Relaxed point defects in CaCN2 (R-3m)

Each is one defect in a periodic cell, named by the atoms that it adds and removes. Nearby atoms may have rearranged, and its site needn't be the most stable one. Unless it was free, the lattice is the bulk crystal's, which may come from another functional.

Ca in place of one N atom (C16Ca17N31, charge -3), loosely relaxed in r2SCAN:
64
Lattice="7.3655 -4.2525 -4.9316 0 8.5049 -4.9316 7.3655 4.2525 4.9316" pbc="T T T"
C 7.364 0.127 -7.388
C 5.624 3.108 -7.36
C 9.116 3.112 -7.361
N 7.362 6.396 -6.283
N 7.364 0.113 -6.154
N 3.646 6.606 -6.17
N 11.077 6.6 -6.168
N 5.613 3.138 -6.126
N 9.129 3.143 -6.127
Ca 5.417 5.392 -5.115
Ca 9.301 5.395 -5.105
Ca 7.366 8.457 -4.962
Ca 7.374 2.284 -4.54
Ca 3.783 8.48 -4.534
Ca 10.944 8.474 -4.523
N 7.366 -2.116 -3.809
N 3.65 4.235 -3.836
N 11.078 4.24 -3.835
N 5.412 1.032 -3.665
N 9.326 1.023 -3.666
N 1.751 7.35 -3.66
N 5.613 7.272 -3.677
N 9.103 7.277 -3.673
N 12.988 7.349 -3.659
C 7.365 -2.106 -2.579
C 3.662 4.231 -2.608
C 11.071 4.234 -2.608
Ca 7.354 6.168 -2.575
C 3.667 -1.923 -2.465
C 11.059 -1.924 -2.463
C 1.899 1.005 -2.419
C 5.405 1.011 -2.432
C 9.332 0.997 -2.433
C 12.833 1.008 -2.412
C 9.474 7.742 -2.434
C 5.267 7.763 -2.442
C 7.391 3.549 -2.33
N 3.671 4.215 -1.376
N 11.066 4.217 -1.375
N 7.368 10.688 -1.359
N 7.364 4.248 -1.279
N 5.688 7.226 -1.261
N 9.027 7.224 -1.258
N 5.404 0.988 -1.203
N 9.334 0.967 -1.204
N 1.86 1.064 -1.192
N 12.872 1.064 -1.185
Ca 5.519 9.438 -0.332
Ca 9.211 9.439 -0.32
Ca 3.758 6.363 -0.152
Ca 10.971 6.366 -0.16
Ca 1.844 3.244 -0.072
Ca 5.52 3.167 -0.108
Ca 9.211 3.156 -0.122
Ca 12.885 3.246 -0.064
Ca 7.369 12.7 -0.016
Ca 7.366 6.4 0.282
N 7.367 2.117 1.115
N 3.659 2.31 1.237
N 11.068 2.307 1.235
N 7.363 8.62 1.244
N 5.45 5.218 1.286
N 9.282 5.214 1.279
C 7.368 2.146 2.343

Ca in place of one N atom (C16Ca17N31, charge +2, atomic moments summing to 0.4 μB), relaxed in r2SCAN:
64
Lattice="7.3655 -4.2525 -4.9316 0 8.5049 -4.9316 7.3655 4.2525 4.9316" pbc="T T T"
Ca 7.365 4.256 -9.837
C 5.545 3.166 -7.377
C 9.186 3.166 -7.378
C 7.366 0.069 -7.307
C 7.366 6.352 -7.245
N 3.515 6.432 -6.241
N 11.215 6.433 -6.241
N 7.366 0.05 -6.083
N 5.546 3.15 -6.144
N 9.185 3.15 -6.144
N 7.366 6.336 -5.998
Ca 5.281 5.315 -5.235
Ca 9.453 5.312 -5.236
Ca 5.521 -1.048 -4.927
Ca 9.208 -1.05 -4.927
Ca 3.7 2.086 -4.917
Ca 11.034 2.091 -4.918
Ca 1.791 5.36 -4.897
Ca 12.941 5.358 -4.897
Ca 7.365 2.136 -4.773
N 3.702 4.274 -3.757
N 11.03 4.275 -3.758
N 5.468 1.026 -3.697
N 9.265 1.025 -3.697
N 1.835 7.448 -3.674
N 5.468 7.411 -3.695
N 9.263 7.411 -3.694
N 12.896 7.448 -3.674
N 7.366 -2.131 -3.539
Ca 7.365 6.125 -2.829
C 7.367 3.637 -2.588
C 5.472 1.033 -2.471
C 9.26 1.032 -2.47
C 3.694 4.271 -2.523
C 11.037 4.271 -2.523
C 5.422 7.485 -2.459
C 9.309 7.484 -2.458
N 7.366 4.208 -1.497
N 3.69 4.265 -1.294
N 11.041 4.265 -1.294
N 7.365 10.644 -1.267
N 5.478 1.039 -1.24
N 9.253 1.038 -1.239
N 1.794 1.094 -1.236
N 12.937 1.093 -1.236
N 5.599 7.403 -1.243
N 9.133 7.402 -1.243
Ca 7.365 0.122 -0.131
Ca 9.233 3.169 -0.05
Ca 3.621 0.022 -0.047
Ca 11.112 0.024 -0.047
Ca 5.5 3.168 -0.049
Ca 7.364 6.429 0.372
N 3.7 2.126 1.17
N 7.366 2.143 1.2
N 11.03 2.127 1.17
N 5.507 5.26 1.237
N 9.224 5.261 1.237
N 7.367 8.575 1.321
C 7.365 2.143 2.434
C 3.78 2.158 2.392
C 10.95 2.158 2.392
C 5.535 5.297 2.471
C 9.195 5.298 2.47

Ca in place of one N atom (C16Ca17N31, charge -2, atomic moments summing to 0.4 μB), loosely relaxed in r2SCAN:
64
Lattice="7.3655 -4.2525 -4.9316 0 8.5049 -4.9316 7.3655 4.2525 4.9316" pbc="T T T"
C 7.366 0.178 -7.388
C 5.591 3.136 -7.369
C 9.14 3.136 -7.369
N 7.366 0.045 -6.16
N 7.367 6.357 -6.233
N 3.694 6.616 -6.17
N 11.037 6.616 -6.17
N 5.596 3.16 -6.132
N 9.136 3.159 -6.132
Ca 5.41 5.396 -5.089
Ca 9.324 5.395 -5.089
Ca 7.365 8.454 -4.91
Ca 7.366 2.081 -4.805
Ca 3.828 8.481 -4.529
Ca 10.903 8.479 -4.531
N 7.365 -2.122 -3.761
N 3.655 4.249 -3.818
N 11.077 4.249 -3.818
N 5.421 1.006 -3.68
N 9.311 1.007 -3.679
N 1.79 7.376 -3.665
N 12.941 7.376 -3.665
N 5.632 7.223 -3.616
N 9.101 7.222 -3.617
C 7.366 3.533 -2.758
C 3.663 4.245 -2.59
C 11.068 4.244 -2.59
C 7.366 -2.132 -2.532
C 3.681 -1.925 -2.465
C 11.051 -1.924 -2.464
Ca 7.366 6.144 -2.468
C 1.88 1.001 -2.409
C 5.442 1.009 -2.446
C 9.29 1.01 -2.445
C 12.851 1.001 -2.41
C 5.306 7.754 -2.393
C 9.423 7.756 -2.394
N 7.366 3.882 -1.584
N 3.673 4.23 -1.358
N 11.058 4.23 -1.357
N 7.365 10.717 -1.354
N 1.874 1.041 -1.183
N 5.472 1.019 -1.217
N 9.26 1.02 -1.215
N 12.857 1.041 -1.184
N 5.718 7.231 -1.201
N 9.014 7.232 -1.202
Ca 5.503 9.481 -0.34
Ca 9.228 9.481 -0.342
Ca 5.509 3.183 -0.087
Ca 9.222 3.185 -0.086
Ca 3.767 6.371 -0.122
Ca 10.963 6.369 -0.121
Ca 1.86 3.201 -0.048
Ca 12.87 3.202 -0.049
Ca 7.366 12.704 0.006
Ca 7.366 6.591 0.419
N 7.365 2.167 1.121
N 3.686 2.292 1.237
N 11.046 2.292 1.236
N 5.501 5.233 1.284
N 9.23 5.233 1.285
N 7.366 8.786 1.253
C 7.365 2.189 2.35

Ca in place of one N atom (C16Ca17N31, charge -4, atomic moments summing to 0.5 μB), loosely relaxed in r2SCAN:
64
Lattice="7.3655 -4.2525 -4.9316 0 8.5049 -4.9316 7.3655 4.2525 4.9316" pbc="T T T"
C 5.632 3.116 -7.332
C 9.104 3.116 -7.331
N 7.365 6.382 -6.278
N 7.365 -0.02 -6.219
N 3.644 6.593 -6.18
N 11.084 6.591 -6.182
N 5.627 3.152 -6.098
N 9.11 3.153 -6.098
Ca 5.427 5.395 -5.085
Ca 9.3 5.398 -5.081
Ca 7.369 8.432 -4.963
Ca 3.785 8.485 -4.523
Ca 10.942 8.48 -4.521
Ca 7.366 2.417 -4.328
N 3.621 4.26 -3.862
N 11.111 4.261 -3.861
N 7.366 -2.127 -3.802
N 5.43 0.998 -3.667
N 9.301 0.998 -3.666
N 5.619 7.273 -3.685
N 9.107 7.274 -3.685
N 1.749 7.352 -3.632
N 12.986 7.353 -3.632
C 7.366 -2.118 -2.573
C 3.627 4.26 -2.635
C 11.104 4.261 -2.634
Ca 7.365 6.167 -2.563
C 3.657 -1.925 -2.478
C 11.074 -1.925 -2.48
C 5.247 7.76 -2.451
C 1.93 1.001 -2.391
C 5.403 0.966 -2.434
C 9.328 0.966 -2.433
C 12.802 1 -2.39
C 9.49 7.749 -2.45
C 7.368 3.617 -2.189
N 3.622 4.248 -1.404
N 11.108 4.248 -1.403
N 7.367 10.706 -1.393
N 5.678 7.246 -1.267
N 9.046 7.248 -1.266
N 5.38 0.915 -1.208
N 9.351 0.916 -1.206
N 1.868 1.035 -1.161
N 12.863 1.034 -1.159
N 7.367 4.402 -1.116
Ca 5.569 3.187 -0.273
Ca 9.161 3.181 -0.271
Ca 5.531 9.432 -0.349
Ca 9.198 9.432 -0.341
Ca 10.982 6.373 -0.156
Ca 1.854 3.236 -0.075
Ca 12.879 3.233 -0.077
Ca 3.751 6.365 -0.15
Ca 7.366 12.69 0.002
Ca 7.366 6.323 0.275
N 7.365 2.103 1.082
N 3.683 2.312 1.221
N 11.05 2.311 1.223
N 7.365 8.624 1.185
N 5.402 5.234 1.311
N 9.332 5.236 1.31
C 7.366 2.149 2.307
C 7.365 8.57 2.416

C in place of one N atom (C17Ca16N31, charge -1), relaxed in r2SCAN:
64
Lattice="7.3655 -4.2525 -4.9316 0 8.5049 -4.9316 7.3655 4.2525 4.9316" pbc="T T T"
Ca 7.364 4.253 -9.857
N 7.366 -0.003 -6.173
N 5.497 3.176 -6.188
N 9.234 3.177 -6.187
N 3.672 6.388 -6.172
N 7.366 6.414 -6.189
N 11.06 6.388 -6.173
Ca 7.362 2.164 -4.888
Ca 5.56 5.297 -4.89
Ca 9.175 5.3 -4.89
N 7.366 -2.131 -3.716
N 5.501 1.022 -3.702
N 9.231 1.022 -3.702
N 3.639 4.249 -3.704
N 11.093 4.249 -3.705
N 1.839 7.441 -3.715
N 12.894 7.44 -3.716
N 5.503 7.477 -3.703
N 9.228 7.477 -3.703
C 7.364 4.252 -3.646
C 7.366 -2.11 -2.484
C 5.514 1.043 -2.473
C 9.219 1.043 -2.473
C 1.852 1.069 -2.457
C 12.88 1.069 -2.458
C 3.661 4.254 -2.475
C 11.071 4.253 -2.476
C 1.855 7.434 -2.483
C 12.877 7.434 -2.484
C 5.512 7.461 -2.474
C 9.219 7.461 -2.474
C 7.366 10.62 -2.456
C 7.364 4.255 -2.364
N 1.836 1.064 -1.226
N 5.522 1.059 -1.243
N 9.21 1.059 -1.243
N 12.896 1.064 -1.227
N 3.675 4.258 -1.245
N 11.057 4.257 -1.246
N 5.519 7.452 -1.244
N 9.211 7.452 -1.244
N 7.366 10.641 -1.225
N 7.364 4.258 -1.092
Ca 3.681 0.005 -0.008
Ca 7.365 -0.001 -0.01
Ca 11.052 0.003 -0.01
Ca 1.843 3.185 -0.01
Ca 5.55 3.205 -0.033
Ca 9.183 3.204 -0.034
Ca 12.887 3.184 -0.01
Ca 3.681 6.379 -0.007
Ca 7.364 6.351 -0.032
Ca 11.051 6.38 -0.007
Ca 5.532 9.569 -0.009
Ca 9.202 9.567 -0.009
N 3.673 2.118 1.23
N 7.366 2.097 1.248
N 11.059 2.117 1.23
N 5.502 5.325 1.246
N 9.231 5.326 1.247
N 7.366 8.512 1.228
C 3.683 2.126 2.46
C 11.049 2.126 2.461
C 7.366 8.507 2.459
